Relaxed surfaces of C25BLaBa3F5 (P1)

Miller indices refer to the conventional cell with roughly a = 9.0 Å, b = 9.0 Å, c = 5.8 Å, alpha = 90.0°, beta = 90.0°, gamma = 120.0°. A slab's termination, or an adsorbate's site, needn't be the most stable one. Unless it was free, the lattice is the bulk crystal's, which may come from another functional.

A (001) slab (2 B, 6 Ba, 50 C, 10 F and 2 La atoms), relaxed in r2SCAN with the first 35 atoms held:
70
Lattice="8.9741 0 0 -4.4846 7.771 0 0 0 24.8193" pbc="T T F"
La 0.646 6.871 10.435
F 7.141 0.159 10.863
F 3.263 0.338 10.932
F 0.716 1.724 10.938
Ba -1.5 2.893 10.907
Ba 2.862 3.052 10.933
F 0.652 4.622 10.879
F 5.213 4.322 10.973
Ba -3.715 6.99 11.011
C 6.691 1.008 13.81
C 8.059 1.401 13.839
C 5.622 1.982 13.839
C 0.807 3.17 13.845
C 1.144 4.557 13.835
C 2.522 4.984 13.844
C -1.279 5.153 13.823
C 0.097 5.513 13.815
B 0.453 6.965 13.824
C 1.885 7.382 13.808
C 3.862 0.227 13.92
C 0.108 0.4 13.881
C 1.474 0.79 13.89
C 4.239 1.605 13.876
C 1.838 2.185 13.88
C 3.207 2.603 13.9
C -0.567 2.787 13.85
C 5.971 3.383 13.927
C -1.628 3.766 13.867
C 3.561 3.989 13.886
C 4.942 4.377 13.928
C 5.293 5.769 13.906
C -2.303 6.166 13.879
C 2.89 6.374 13.852
C 4.269 6.758 13.898
C -1.977 7.571 13.929
C 3.832 0.026 7.925
C 5.225 0.403 7.914
C 1.434 0.603 7.896
C 2.806 1.023 7.91
C 7.999 1.202 7.876
C 0.405 1.589 7.873
C 5.569 1.798 7.935
C 6.945 2.184 7.894
C 3.155 2.407 7.903
C 4.542 2.799 7.931
C 0.741 2.973 7.89
C 2.123 3.4 7.909
C -1.679 3.569 7.895
C -0.305 3.93 7.902
C 4.898 4.19 7.924
C 6.271 4.586 7.931
C 2.498 4.792 7.937
C 3.871 5.18 7.932
B 0.054 5.381 7.904
C 1.491 5.802 7.918
C 4.197 6.587 7.91
C -3.408 6.982 7.914
C 1.805 7.192 7.887
C 3.176 7.591 7.884
C -2.38 5.99 7.96
C -1.02 6.421 7.962
La 5.617 0.817 16.19
Ba -0.894 4.67 16.534
Ba 1.189 0.96 16.629
Ba 3.418 4.72 16.581
F 7.576 1.87 17.108
F 3.749 1.923 17.157
F -3.257 6.064 17.236
F 1.262 6.412 17.152
F 1.236 3.452 17.265
